Relaxed crystal structures

CsMg4Bi3 (Cmcm), relaxed in r2SCAN+rVV10:
{"group": "Cmcm", "cell": {"a": 4.859, "b": 15.57, "c": 13.823}, "sites": [["Cs", "4c", 0, 0.1908, 0.25], ["Mg", "8f", 0, 0.4651, 0.1297], ["Mg", "8f", 0, 0.824, 0.0557], ["Bi", "4c", 0, 0.9125, 0.25], ["Bi", "8f", 0, 0.6348, 0.048]]}

KMg4Bi3 (Cmcm), relaxed in r2SCAN+rVV10:
{"group": "Cmcm", "cell": {"a": 4.764, "b": 15.679, "c": 13.402}, "sites": [["K", "4c", 0, 0.182, 0.25], ["Mg", "8f", 0, 0.4616, 0.1276], ["Mg", "8f", 0, 0.8206, 0.0525], ["Bi", "4c", 0, 0.9072, 0.25], ["Bi", "8f", 0, 0.6345, 0.0585]]}

K2CaMgBi2 (Pccm), relaxed in r2SCAN+rVV10:
{"group": "Pccm", "cell": {"a": 7.251, "b": 8.307, "c": 7.269}, "sites": [["K", "4q", 0.7613, 0.3567, 0], ["Mg", "2e", 0, 0, 0.25], ["Ca", "2f", 0.5, 0, 0.25], ["Bi", "4q", 0.2331, 0.2073, 0]]}

K2CaMgBi2 (Pmc21), relaxed in r2SCAN+rVV10:
{"group": "Pmc2_1", "cell": {"a": 4.978, "b": 9.96, "c": 8.033}, "sites": [["K", "2b", 0.5, 0.3363, 0.026], ["K", "2a", 0, 0.4261, 0.7268], ["Ca", "2b", 0.5, 0.9553, 0.1887], ["Mg", "2a", 0, 0.1736, 0.3502], ["Bi", "2a", 0, 0.1065, -0.0233], ["Bi", "2b", 0.5, 0.3108, 0.4525]]}

Cs4MgBi2 (R-3m), relaxed in r2SCAN:
{"group": "R-3m", "cell": {"a": 6.768, "c": 31.568}, "sites": [["Cs", "6c", 0, 0, 0.2093], ["Cs", "6c", 0, 0, 0.3836], ["Mg", "3a", 0, 0, 0], ["Bi", "6c", 0, 0, 0.086]]}

Cs3Sr2MgBi3 (Cmme), relaxed in r2SCAN+rVV10:
{"group": "Cmme", "cell": {"a": 7.818, "b": 23.478, "c": 8.874}, "sites": [["Cs", "8m", 0, 0.0788, 0.6391], ["Cs", "4g", 0, 0.25, 0.3664], ["Mg", "4a", 0.25, 0, 0], ["Sr", "8j", 0.25, 0.1623, 0], ["Bi", "8m", 0, 0.0719, 0.1857], ["Bi", "4g", 0, 0.25, 0.7958]]}

Rb3Ca2MgBi3 (Cmme), relaxed in r2SCAN+rVV10:
{"group": "Cmme", "cell": {"a": 7.473, "b": 22.351, "c": 8.563}, "sites": [["Rb", "8m", 0, 0.0796, 0.6428], ["Rb", "4g", 0, 0.25, 0.3624], ["Mg", "4a", 0.25, 0, 0], ["Ca", "8j", 0.25, 0.1637, 0], ["Bi", "8m", 0, 0.0764, 0.1952], ["Bi", "4g", 0, 0.25, 0.7951]]}
